Relaxed structures from a DFT study of vanadium on Zr's site in free-standing monolayer 1T-ZrS2

They can include metastable forms and reference structures, such as a clean host or a free molecule. Learned potentials proposed many of the starting structures, and made any amorphous part.

A slab (S72VZr35, charge -1, net moment 2 μB), relaxed in HSE06:
108
Lattice="22.0655 0 0 -11.0328 19.1093 0 0 0 19" pbc="T T F"
S 7.353 4.245 8.037
S 11.032 4.242 8.038
S 14.713 4.245 8.038
S 9.19 7.434 8.038
S 12.875 7.434 8.039
S 11.033 10.621 8.039
S 1.781 1.027 8.089
S 5.503 1.046 8.059
S 9.19 1.048 8.061
S 12.874 1.048 8.06
S 16.561 1.046 8.058
S 20.284 1.028 8.088
S -0.001 4.25 8.072
S 3.659 4.243 8.055
S 18.406 4.244 8.057
S -1.827 7.433 8.086
S 1.826 7.433 8.084
S 5.504 7.436 8.058
S 16.561 7.436 8.06
S -3.669 10.623 8.085
S -0.001 10.619 8.097
S 3.667 10.623 8.083
S 7.345 10.627 8.059
S 14.72 10.627 8.061
S -5.51 13.813 8.089
S -1.838 13.801 8.099
S 1.837 13.801 8.098
S 5.509 13.812 8.088
S 9.187 13.82 8.06
S 12.878 13.821 8.06
S -7.353 16.984 8.078
S -3.684 16.975 8.09
S -0.001 16.975 8.086
S 3.682 16.975 8.088
S 7.353 16.984 8.076
S 11.033 17.054 8.093
V 0 0 9.498
Zr 3.597 -0.001 9.504
Zr 7.326 0 9.502
Zr 11.033 0 9.501
Zr 14.739 0.001 9.5
Zr 18.467 0.001 9.5
Zr -1.799 3.115 9.499
Zr 1.798 3.116 9.497
Zr 5.493 3.172 9.457
Zr 9.186 3.18 9.471
Zr 12.878 3.179 9.471
Zr 16.571 3.173 9.458
Zr -3.663 6.345 9.499
Zr 0 6.344 9.537
Zr 3.663 6.345 9.496
Zr 7.346 6.366 9.47
Zr 11.033 6.37 9.465
Zr 14.718 6.367 9.471
Zr -1.841 9.546 9.527
Zr 1.84 9.546 9.525
Zr -5.517 9.555 9.5
Zr 5.516 9.555 9.497
Zr 9.192 9.564 9.471
Zr 12.872 9.564 9.471
Zr -3.687 12.743 9.529
Zr 0 12.74 9.534
Zr 3.686 12.743 9.527
Zr -7.37 12.764 9.501
Zr 7.369 12.764 9.5
Zr 11.032 12.766 9.461
Zr -5.539 15.938 9.543
Zr -1.846 15.93 9.529
Zr 1.845 15.93 9.529
Zr 5.537 15.938 9.541
Zr -9.234 15.993 9.505
Zr 9.232 15.995 9.504
S 0 2.056 10.909
S 3.68 2.127 10.925
S 7.349 2.136 10.912
S 11.032 2.135 10.914
S 14.716 2.135 10.911
S 18.385 2.126 10.925
S -1.845 5.291 10.94
S 1.845 5.29 10.938
S 5.523 5.298 10.909
S 9.195 5.309 10.901
S 12.87 5.309 10.901
S 16.542 5.298 10.911
S -3.687 8.484 10.938
S 3.687 8.484 10.936
S 7.364 8.488 10.912
S 11.032 8.492 10.901
S 14.7 8.487 10.914
S -5.529 11.674 10.94
S 5.529 11.674 10.938
S 9.206 11.677 10.912
S 12.859 11.676 10.913
S -7.374 14.866 10.945
S 7.373 14.866 10.943
S 11.032 14.859 10.928
S -9.253 18.082 10.914
S -5.529 18.063 10.945
S -1.842 18.061 10.941
S 1.842 18.061 10.94
S 5.528 18.063 10.942
S 9.252 18.082 10.913
S 0 8.49 10.959
S -1.843 11.675 10.96
S 1.843 11.675 10.959
S -3.68 14.864 10.963
S 0 14.867 10.961
S 3.68 14.864 10.961

A slab (S72VZr35, charge -2, net moment 3 μB), relaxed in r2SCAN+rVV10:
108
Lattice="22.0701 0 0 -11.035 19.1132 0 0 0 19" pbc="T T F"
S 1.799 1.039 8.044
S 5.505 1.046 8.049
S 16.566 1.045 8.049
S 20.271 1.039 8.044
S 3.658 4.244 8.05
S 7.352 4.245 8.029
S 11.035 4.242 8.03
S 14.719 4.245 8.029
S 18.413 4.244 8.049
S 9.191 7.436 8.03
S 12.879 7.436 8.03
S 11.035 10.624 8.029
S 9.188 13.824 8.049
S 12.882 13.824 8.049
S 11.035 17.036 8.043
S 9.192 1.047 8.053
S 12.878 1.048 8.053
S 0 4.246 8.059
S -1.823 7.433 8.082
S 1.824 7.433 8.082
S 5.503 7.437 8.053
S 16.567 7.437 8.053
S -3.667 10.625 8.079
S 0 10.62 8.094
S 3.667 10.625 8.079
S 7.346 10.629 8.053
S 14.724 10.629 8.053
S -5.51 13.818 8.082
S -1.838 13.804 8.094
S 1.838 13.804 8.094
S 5.51 13.818 8.081
S -7.357 16.99 8.059
S -3.686 16.976 8.082
S 0 16.977 8.079
S 3.686 16.976 8.081
S 7.358 16.99 8.059
V 0 0 9.5
Zr 3.55 0 9.5
Zr 7.309 0 9.5
Zr 11.035 0 9.5
Zr 14.761 0 9.5
Zr 18.52 0.001 9.5
Zr -1.775 3.075 9.501
Zr 1.775 3.075 9.5
Zr 5.477 3.161 9.452
Zr 9.183 3.176 9.468
Zr 12.887 3.176 9.468
Zr 16.593 3.163 9.452
Zr -3.654 6.329 9.5
Zr 0.001 6.325 9.549
Zr 3.655 6.33 9.5
Zr 7.342 6.364 9.468
Zr 11.035 6.372 9.461
Zr 14.728 6.366 9.467
Zr -1.841 9.54 9.532
Zr 1.841 9.541 9.532
Zr -5.517 9.557 9.5
Zr 5.518 9.557 9.5
Zr 9.194 9.572 9.468
Zr 12.877 9.574 9.468
Zr -3.693 12.749 9.533
Zr 0 12.742 9.539
Zr 3.693 12.749 9.532
Zr -7.38 12.785 9.5
Zr 7.381 12.784 9.499
Zr 11.034 12.789 9.451
Zr -1.852 15.937 9.532
Zr 1.852 15.937 9.532
Zr -9.261 16.038 9.5
Zr -5.558 15.952 9.548
Zr 5.558 15.952 9.548
Zr 9.259 16.04 9.5
S 3.678 2.123 10.941
S 7.349 2.137 10.919
S 11.035 2.137 10.921
S 14.721 2.137 10.918
S 18.393 2.123 10.941
S 5.526 5.296 10.919
S 9.197 5.31 10.906
S 12.873 5.31 10.906
S 16.545 5.296 10.918
S -3.689 8.485 10.947
S 3.69 8.485 10.947
S 7.368 8.489 10.921
S 11.035 8.494 10.906
S 14.702 8.488 10.92
S -5.532 11.676 10.947
S 5.532 11.676 10.947
S 9.212 11.681 10.918
S 12.859 11.68 10.918
S 11.035 14.867 10.941
S -1.842 18.066 10.947
S 1.843 18.066 10.947
S 0 2.078 10.957
S -1.847 5.29 10.951
S 1.847 5.29 10.951
S 0 8.489 10.971
S -1.844 11.678 10.97
S 1.844 11.678 10.97
S -7.377 14.869 10.951
S -3.683 14.869 10.971
S 0 14.871 10.97
S 3.684 14.869 10.971
S 7.378 14.869 10.95
S -9.236 18.075 10.957
S -5.531 18.068 10.951
S 5.531 18.068 10.951
S 9.236 18.074 10.956

A slab (S72VZr35, charge -2, net moment 3 μB), relaxed in HSE06:
108
Lattice="22.0655 0 0 -11.0328 19.1093 0 0 0 19" pbc="T T F"
S 1.831 1.058 8.045
S 20.235 1.059 8.044
S 7.354 4.245 8.036
S 11.033 4.242 8.039
S 14.712 4.246 8.039
S 9.191 7.432 8.036
S 12.876 7.433 8.039
S 11.035 10.617 8.034
S 11.034 16.996 8.042
S 5.512 1.047 8.058
S 9.193 1.048 8.061
S 12.872 1.049 8.06
S 16.553 1.049 8.056
S 3.663 4.249 8.057
S 0 4.251 8.069
S 18.402 4.251 8.06
S -1.825 7.434 8.092
S 1.823 7.433 8.088
S 5.504 7.436 8.057
S 16.561 7.438 8.065
S -3.667 10.623 8.09
S -0.002 10.618 8.101
S 3.665 10.622 8.081
S 7.344 10.622 8.054
S 14.723 10.624 8.063
S -5.506 13.812 8.091
S -1.838 13.8 8.101
S 1.835 13.8 8.097
S 5.506 13.813 8.08
S 9.185 13.812 8.051
S 12.884 13.812 8.056
S -7.351 16.984 8.068
S -3.683 16.972 8.089
S -0.001 16.973 8.085
S 3.682 16.973 8.083
S 7.352 16.985 8.063
Zr 11.033 12.782 9.449
V 0 0 9.499
Zr 3.551 0 9.5
Zr 7.309 0 9.501
Zr 11.033 0 9.5
Zr 14.757 0 9.498
Zr 18.514 0 9.497
Zr -1.776 3.075 9.501
Zr 1.776 3.075 9.501
Zr 5.48 3.163 9.454
Zr 9.182 3.176 9.47
Zr 12.883 3.176 9.47
Zr 16.586 3.164 9.455
Zr -3.654 6.329 9.504
Zr 0 6.327 9.55
Zr 3.654 6.329 9.499
Zr 7.341 6.364 9.467
Zr 11.033 6.37 9.464
Zr 14.724 6.365 9.472
Zr -1.841 9.54 9.535
Zr 1.841 9.54 9.531
Zr -5.517 9.555 9.505
Zr 5.516 9.555 9.495
Zr 9.192 9.569 9.464
Zr 12.874 9.57 9.47
Zr -3.692 12.745 9.535
Zr 0 12.739 9.536
Zr 3.692 12.745 9.525
Zr -7.379 12.78 9.502
Zr 7.379 12.78 9.492
Zr -5.553 15.945 9.55
Zr -1.851 15.934 9.532
Zr 1.85 15.934 9.528
Zr 5.553 15.945 9.541
Zr -9.258 16.034 9.499
Zr 9.257 16.034 9.495
S 3.681 2.125 10.933
S 7.35 2.137 10.913
S 11.033 2.136 10.915
S 14.715 2.136 10.913
S 18.385 2.124 10.932
S -1.848 5.296 10.946
S 1.85 5.297 10.944
S 5.526 5.297 10.912
S 9.195 5.31 10.9
S 12.869 5.309 10.902
S 16.539 5.296 10.916
S -3.689 8.486 10.945
S 3.69 8.486 10.938
S 7.366 8.488 10.911
S 11.031 8.492 10.899
S 14.697 8.487 10.918
S -5.529 11.673 10.944
S 5.529 11.673 10.933
S 9.207 11.676 10.907
S 12.855 11.676 10.912
S -7.371 14.86 10.944
S 7.37 14.859 10.936
S 11.031 14.859 10.929
S -5.521 18.063 10.944
S -1.839 18.061 10.94
S 1.84 18.06 10.938
S 5.521 18.06 10.939
S 0 2.113 10.955
S 0.002 8.491 10.966
S -1.841 11.677 10.965
S 1.845 11.677 10.96
S -3.679 14.865 10.966
S 0.001 14.868 10.962
S 3.681 14.864 10.958
S -9.203 18.052 10.955
S 9.201 18.051 10.952

A slab (S72VZr35, charge -2, net moment 1 μB), relaxed in HSE06:
108
Lattice="22.0655 0 0 -11.0328 19.1093 0 0 0 19" pbc="T T F"
S 7.354 4.246 8.033
S 11.032 4.244 8.042
S 14.711 4.246 8.034
S 9.191 7.434 8.042
S 12.874 7.434 8.043
S 11.033 10.619 8.035
S 1.78 1.027 8.088
S 5.503 1.049 8.058
S 9.189 1.049 8.061
S 12.875 1.05 8.06
S 16.561 1.049 8.057
S 20.285 1.028 8.086
S 0 4.25 8.064
S 3.66 4.243 8.057
S 18.405 4.243 8.057
S -1.829 7.431 8.081
S 1.828 7.432 8.081
S 5.503 7.434 8.061
S 16.561 7.435 8.06
S -3.67 10.621 8.07
S 0 10.619 8.089
S 3.67 10.621 8.07
S 7.346 10.627 8.061
S 14.718 10.627 8.061
S -5.512 13.811 8.082
S -1.837 13.8 8.089
S 1.836 13.8 8.09
S 5.511 13.811 8.081
S 9.189 13.819 8.059
S 12.876 13.819 8.059
S -7.353 16.985 8.068
S -3.683 16.977 8.082
S 0 16.977 8.071
S 3.683 16.977 8.081
S 7.353 16.984 8.066
S 11.033 17.055 8.09
V 0 0 9.497
Zr 3.6 0 9.5
Zr 7.329 0.001 9.5
Zr 11.033 0 9.5
Zr 14.737 0 9.499
Zr 18.464 0.001 9.498
Zr -1.801 3.118 9.497
Zr 1.8 3.119 9.497
Zr 5.498 3.174 9.464
Zr 9.187 3.181 9.477
Zr 12.876 3.18 9.478
Zr 16.566 3.176 9.464
Zr -3.664 6.347 9.499
Zr 0.001 6.35 9.534
Zr 3.665 6.348 9.499
Zr 7.348 6.367 9.478
Zr 11.032 6.37 9.475
Zr 14.717 6.368 9.477
Zr -1.839 9.548 9.521
Zr 1.841 9.548 9.522
Zr -5.516 9.555 9.5
Zr 5.516 9.555 9.5
Zr 9.192 9.562 9.478
Zr 12.872 9.564 9.479
Zr -3.684 12.743 9.522
Zr 0.001 12.74 9.526
Zr 3.685 12.742 9.522
Zr -7.369 12.763 9.5
Zr 7.368 12.762 9.5
Zr 11.031 12.761 9.466
Zr -5.534 15.935 9.536
Zr -1.844 15.929 9.522
Zr 1.844 15.929 9.522
Zr 5.533 15.935 9.535
Zr -9.233 15.991 9.502
Zr 9.23 15.993 9.502
S 0 2.054 10.908
S 3.68 2.126 10.933
S 7.35 2.132 10.918
S 11.033 2.133 10.929
S 14.716 2.132 10.918
S 18.386 2.125 10.931
S -1.844 5.29 10.94
S 1.843 5.29 10.94
S 5.521 5.299 10.919
S 9.196 5.309 10.91
S 12.87 5.31 10.911
S 16.545 5.299 10.917
S -3.686 8.483 10.938
S 3.686 8.483 10.939
S 7.363 8.489 10.93
S 11.033 8.491 10.911
S 14.703 8.489 10.929
S -5.529 11.676 10.939
S 5.529 11.676 10.939
S 9.204 11.679 10.919
S 12.862 11.679 10.919
S -7.372 14.867 10.942
S 7.372 14.868 10.942
S 11.032 14.861 10.934
S -9.254 18.083 10.912
S -5.529 18.061 10.942
S -1.843 18.061 10.939
S 1.843 18.061 10.939
S 5.529 18.062 10.941
S 9.253 18.083 10.91
S 0 8.491 10.965
S -1.842 11.676 10.957
S 1.842 11.676 10.958
S -3.678 14.864 10.966
S 0 14.867 10.958
S 3.679 14.864 10.967

A slab (S72VZr35, charge +1), relaxed in HSE06:
108
Lattice="22.0655 0 0 -11.0328 19.1093 0 0 0 19" pbc="T T F"
S 9.18 1.062 8.045
S 12.886 1.062 8.046
S 11.033 4.241 8.049
S -1.838 7.408 8.042
S 1.837 7.408 8.042
S 5.508 7.42 8.046
S 9.188 7.435 8.048
S 12.877 7.435 8.048
S 16.557 7.42 8.047
S -3.686 10.611 8.03
S 0 10.607 8.019
S 3.686 10.612 8.03
S 7.361 10.629 8.044
S 14.704 10.629 8.044
S -5.537 13.814 8.038
S -1.847 13.807 8.017
S 1.847 13.807 8.017
S 5.536 13.815 8.04
S -3.699 16.998 8.038
S 0 16.997 8.029
S 3.699 16.998 8.04
S 5.433 1.03 8.096
S 16.633 1.03 8.098
S 0.001 4.192 8.126
S 3.607 4.191 8.1
S 7.332 4.234 8.057
S 14.733 4.234 8.057
S 18.458 4.191 8.1
S 11.033 10.643 8.056
S 9.208 13.89 8.097
S 12.857 13.89 8.095
S -7.403 17.012 8.119
S 7.404 17.012 8.122
S 11.032 17.146 8.148
S 1.7 0.984 8.153
S 20.365 0.983 8.158
V -11.027 19.099 9.2
Zr 0 12.74 9.436
Zr 7.356 0.017 9.471
Zr 11.034 0 9.48
Zr 14.712 0.017 9.472
Zr 5.494 3.174 9.486
Zr 9.189 3.188 9.483
Zr 12.877 3.188 9.483
Zr 16.571 3.174 9.486
Zr -0.001 6.383 9.467
Zr 3.69 6.362 9.472
Zr 7.355 6.365 9.483
Zr 11.033 6.37 9.468
Zr 14.711 6.365 9.483
Zr 18.376 6.36 9.473
Zr -5.515 9.554 9.481
Zr -1.84 9.556 9.457
Zr 1.84 9.556 9.456
Zr 5.515 9.555 9.481
Zr 9.199 9.558 9.482
Zr 12.866 9.558 9.482
Zr -3.677 12.738 9.454
Zr 3.677 12.738 9.454
Zr 7.367 12.73 9.469
Zr 14.698 12.73 9.469
Zr 11.032 12.764 9.486
Zr -5.503 15.918 9.46
Zr -1.836 15.926 9.454
Zr 1.836 15.926 9.455
Zr 5.503 15.919 9.463
Zr -1.797 3.202 9.645
Zr 1.798 3.205 9.647
Zr -9.153 15.944 9.638
Zr 9.152 15.945 9.643
Zr -7.356 19.065 9.637
Zr 7.36 19.065 9.64
S 0.001 1.913 10.876
S 7.347 2.117 10.913
S 11.033 2.12 10.906
S 14.718 2.118 10.914
S 5.508 5.305 10.914
S 9.193 5.308 10.909
S 12.872 5.308 10.909
S 16.558 5.305 10.914
S -3.671 8.49 10.899
S 0 8.497 10.895
S 3.671 8.489 10.898
S 7.352 8.496 10.906
S 11.033 8.495 10.909
S 14.713 8.496 10.906
S -5.517 11.688 10.897
S -1.836 11.682 10.88
S 1.835 11.681 10.88
S 5.517 11.688 10.897
S 9.192 11.688 10.912
S 12.874 11.689 10.912
S -3.676 14.863 10.891
S 0 14.86 10.879
S 3.675 14.862 10.892
S -1.847 18.044 10.896
S 1.846 18.044 10.897
S -9.383 18.155 10.866
S 9.38 18.152 10.87
S 3.673 2.117 10.982
S 18.393 2.119 10.983
S -1.825 5.328 10.963
S 1.825 5.329 10.964
S -7.332 14.867 10.959
S 7.331 14.865 10.961
S 11.034 14.871 10.979
S -5.509 18.025 10.959
S 5.508 18.026 10.96

A slab (S72VZr35, net moment 3 μB), relaxed in HSE06:
108
Lattice="22.0655 0 0 -11.0328 19.1093 0 0 0 19" pbc="T T F"
S 5.537 1.086 7.89
S 1.685 1.146 7.953
S 9.176 1.056 8.043
S 20.074 1.191 8.001
S 7.33 4.246 8.032
S -0.048 4.304 8.026
S 3.652 4.28 8.018
S 1.824 7.465 8.05
S -5.509 13.736 8.033
S -1.809 13.805 8.043
S -7.357 16.837 7.951
S -3.64 16.987 8
S 12.864 1.062 8.077
S 16.535 1.068 8.097
S 11.012 4.245 8.059
S 14.681 4.254 8.067
S 18.335 4.298 8.053
S 9.182 7.438 8.069
S 12.851 7.429 8.081
S 16.523 7.437 8.058
S -1.845 7.453 8.058
S 5.516 7.464 8.056
S -3.672 10.601 8.052
S 0.016 10.637 8.06
S 11.025 10.62 8.122
S 14.699 10.57 8.062
S 3.693 10.653 8.079
S 7.376 10.663 8.1
S 12.858 13.675 8.051
S 1.872 13.826 8.086
S 5.561 13.85 8.128
S 0.028 16.992 8.064
S 3.725 16.997 8.108
S 7.514 16.951 8.239
S 9.244 13.95 8.26
S 11.326 17.302 8.646
Zr 3.645 0.053 9.084
Zr 1.742 3.141 9.431
Zr 5.453 3.206 9.431
Zr -5.456 15.93 9.382
Zr 7.34 -0.002 9.468
Zr 11.042 0.014 9.496
Zr 14.748 0.034 9.539
V -0.256 0.446 9.498
Zr -1.841 3.19 9.498
Zr 9.16 3.176 9.472
Zr 12.86 3.182 9.5
Zr 16.55 3.198 9.491
Zr -3.663 6.345 9.497
Zr 11.016 6.345 9.503
Zr -0.011 6.376 9.505
Zr 3.631 6.354 9.461
Zr 7.328 6.368 9.475
Zr 14.703 6.357 9.509
Zr -5.477 9.488 9.5
Zr 9.182 9.531 9.524
Zr 12.858 9.516 9.544
Zr -1.823 9.555 9.488
Zr 1.848 9.564 9.499
Zr 5.501 9.554 9.506
Zr -7.267 12.587 9.502
Zr -3.637 12.732 9.456
Zr 0.031 12.742 9.497
Zr 3.703 12.765 9.53
Zr 7.365 12.752 9.532
Zr -9.005 15.599 9.498
Zr -1.812 15.923 9.478
Zr 1.855 15.948 9.527
Zr 18.475 0.062 9.566
Zr 10.999 12.691 9.617
Zr 5.53 15.99 9.57
Zr 9.165 15.98 9.915
S -9.614 17.951 10.35
S -5.671 18.079 10.739
S 3.628 1.968 10.76
S 7.291 2.109 10.874
S 10.995 2.128 10.923
S 14.69 2.154 10.949
S 1.84 5.324 10.901
S 5.483 5.273 10.893
S 9.157 5.292 10.916
S 12.848 5.305 10.939
S 16.535 5.325 10.938
S -1.857 5.38 10.943
S -3.668 8.517 10.939
S 0.008 8.522 10.931
S 3.681 8.5 10.923
S 7.337 8.473 10.937
S 14.722 8.48 10.947
S -5.469 11.664 10.939
S -1.826 11.694 10.918
S 1.851 11.695 10.941
S -7.24 14.814 10.948
S -3.677 14.872 10.878
S 0.001 14.877 10.932
S -1.889 18.054 10.901
S 1.813 18.065 10.945
S 18.363 2.195 10.971
S -0.035 2.321 10.996
S 11.015 8.469 10.958
S 9.176 11.647 11
S 12.924 11.638 10.968
S 5.532 11.691 10.958
S 11.164 14.791 11.046
S 3.691 14.885 10.97
S 5.502 18.088 10.982
S 9.199 18.224 11.045
S 7.326 14.858 11.11

A slab (S72VZr35, charge +2, net moment 1 μB), relaxed in rev-vdW-DF2:
108
Lattice="21.9866 0 0 -10.9933 19.041 0 0 0 19" pbc="T T F"
S 3.72 4.224 7.828
S 1.744 0.81 7.949
S -0.144 4.265 7.876
S -1.913 7.425 7.946
S 1.864 7.427 7.898
S 0.012 10.606 7.936
S 5.525 1.032 7.973
S 7.333 4.21 8.043
S 18.191 4.253 8.044
S 5.514 7.39 8.006
S -3.706 10.58 7.981
S 3.709 10.603 7.992
S -5.516 13.73 8.009
S -1.815 13.774 7.976
S 1.878 13.79 8.016
S -7.35 16.818 8.001
S -3.645 16.924 8.003
S 9.191 1.056 8.069
S 12.888 1.068 8.139
S 11.005 4.221 8.121
S 9.169 7.39 8.092
S 12.81 7.388 8.131
S 16.416 7.407 8.053
S 7.356 10.581 8.069
S 10.991 10.563 8.112
S 14.616 10.562 8.054
S 12.799 13.728 8.064
S 5.556 13.801 8.081
S 0.044 16.949 8.052
S 10.982 16.89 8.073
S 3.739 16.969 8.121
S 14.661 4.213 8.175
S 9.184 13.793 8.152
S 16.659 1.019 8.301
S 7.424 17.062 8.285
S 20.568 1.076 8.629
Zr 1.869 3.171 9.038
Zr 0.025 6.406 9.273
Zr -7.345 19.003 9.324
Zr 5.491 3.129 9.449
Zr 3.658 6.346 9.407
Zr 1.839 9.544 9.381
Zr -1.816 9.561 9.372
Zr -3.64 12.707 9.411
Zr 0.019 12.712 9.416
Zr -5.448 15.864 9.443
Zr 9.152 3.158 9.53
Zr -2.006 3.483 9.474
Zr 7.308 6.32 9.501
Zr -3.742 6.481 9.478
Zr 5.5 9.51 9.476
Zr -5.514 9.552 9.488
Zr -7.3 12.642 9.494
Zr 3.676 12.693 9.473
Zr 7.345 12.664 9.539
Zr -1.802 15.867 9.462
Zr 1.857 15.873 9.514
V 11.256 18.567 9.455
Zr -3.675 19.017 9.48
Zr -0.007 19.034 9.538
Zr 14.655 0.008 9.597
Zr 12.802 3.177 9.609
Zr 10.966 6.335 9.579
Zr 14.615 6.352 9.606
Zr 9.151 9.489 9.552
Zr 12.802 9.504 9.58
Zr 10.981 12.653 9.579
Zr -9.059 15.721 9.551
Zr 5.519 15.852 9.556
Zr 16.432 3.18 9.693
Zr 9.159 15.826 9.738
Zr 7.315 19.005 9.952
S -0.234 1.765 10.326
S 3.478 2.119 10.73
S 1.768 5.132 10.686
S 0.008 8.448 10.803
S 7.256 2.094 10.934
S 5.417 5.246 10.885
S -1.79 5.41 10.913
S 3.618 8.416 10.863
S -3.631 8.52 10.917
S -1.812 11.634 10.858
S 1.83 11.617 10.876
S 5.479 11.61 10.945
S -5.46 11.654 10.932
S -3.644 14.793 10.897
S 0.009 14.788 10.916
S -9.144 17.975 10.933
S -5.529 17.972 10.88
S -1.842 17.959 10.944
S 10.956 2.096 11.012
S 9.111 5.268 10.989
S 16.52 5.366 11.021
S 7.286 8.435 10.959
S 10.973 8.456 11.024
S 14.683 8.495 10.999
S 9.151 11.613 11.013
S 12.863 11.634 10.994
S -7.268 14.795 10.976
S 3.678 14.792 10.967
S 11.083 14.766 11.039
S 1.842 17.963 11.002
S 9.45 17.951 11.031
S 14.635 2.108 11.089
S 18.379 2.262 11.089
S 12.804 5.293 11.051
S 7.319 14.772 11.063
S 5.48 17.936 11.172

A slab (S72VZr35, charge +1), relaxed in rev-vdW-DF2:
108
Lattice="21.9866 0 0 -10.9933 19.041 0 0 0 19" pbc="T T F"
S 5.515 1.086 8.018
S 16.468 1.086 8.012
S 0.004 4.24 7.982
S 3.698 4.231 8.017
S 18.287 4.236 8.012
S 9.178 13.724 8.02
S 12.81 13.722 8.019
S -7.323 16.921 7.99
S 7.324 16.917 7.985
S 1.658 0.952 8.089
S 20.322 0.961 8.074
S 9.154 1.067 8.09
S 12.83 1.067 8.088
S 7.333 4.233 8.1
S 10.993 4.238 8.115
S 14.652 4.234 8.097
S -1.836 7.399 8.063
S 1.836 7.398 8.063
S 5.502 7.395 8.087
S 9.167 7.402 8.115
S 12.819 7.402 8.115
S 16.484 7.397 8.087
S -3.669 10.576 8.074
S 0 10.579 8.069
S 3.669 10.576 8.073
S 7.341 10.58 8.088
S 10.994 10.575 8.101
S 14.646 10.581 8.09
S -5.505 13.752 8.068
S -1.832 13.752 8.071
S 1.832 13.752 8.07
S 5.505 13.753 8.065
S -3.669 16.932 8.068
S 0 16.931 8.075
S 3.669 16.931 8.065
S 10.997 17.128 8.092
Zr 3.67 0.044 9.339
Zr 18.327 0.045 9.327
Zr 1.867 3.149 9.34
Zr 20.119 3.147 9.327
Zr 9.198 15.849 9.344
Zr 12.79 15.841 9.341
Zr 10.996 0 9.522
Zr 5.508 3.182 9.549
Zr 16.479 3.18 9.542
Zr -0.001 6.323 9.513
Zr -3.648 6.354 9.528
Zr 3.648 6.356 9.527
Zr -5.495 9.518 9.521
Zr -1.827 9.518 9.515
Zr 1.827 9.517 9.514
Zr 5.496 9.521 9.52
Zr -7.311 12.699 9.534
Zr -3.663 12.7 9.517
Zr 0.001 12.693 9.534
Zr 3.664 12.7 9.515
Zr 7.312 12.703 9.529
Zr -5.516 15.879 9.516
Zr -1.837 15.864 9.517
Zr 1.837 15.864 9.516
Zr 5.517 15.881 9.515
Zr -3.66 19.023 9.533
Zr 3.666 19.023 9.529
Zr 9.164 3.173 9.56
Zr 12.823 3.172 9.558
Zr 10.994 6.347 9.584
Zr 14.658 6.35 9.557
Zr 7.33 6.35 9.558
Zr 9.159 9.518 9.558
Zr 12.827 9.518 9.56
Zr 10.992 12.68 9.552
V -10.978 19.032 9.789
S -0.003 1.979 10.838
S 9.279 18.056 10.84
S 3.607 2.082 10.891
S 18.382 2.082 10.883
S -1.82 5.197 10.911
S 1.819 5.198 10.915
S -7.4 14.867 10.919
S 7.4 14.867 10.918
S 10.995 14.876 10.894
S -5.583 18.017 10.918
S 5.583 18.02 10.912
S -9.277 18.051 10.854
S 7.305 2.102 10.988
S 10.994 2.102 11
S 14.683 2.102 10.984
S 5.471 5.277 10.986
S 9.15 5.284 11.017
S 12.836 5.283 11.017
S 16.515 5.274 10.984
S 0 8.438 10.96
S -3.657 8.451 10.974
S 3.657 8.45 10.974
S 7.316 8.469 10.999
S 10.993 8.474 11.018
S 14.67 8.469 11
S -5.502 11.648 10.978
S -1.837 11.632 10.971
S 1.839 11.632 10.97
S 5.503 11.648 10.975
S 9.159 11.664 10.988
S 12.826 11.663 10.989
S -3.685 14.821 10.963
S 0.001 14.816 10.971
S 3.686 14.822 10.961
S -1.846 17.983 10.978
S 1.846 17.983 10.975
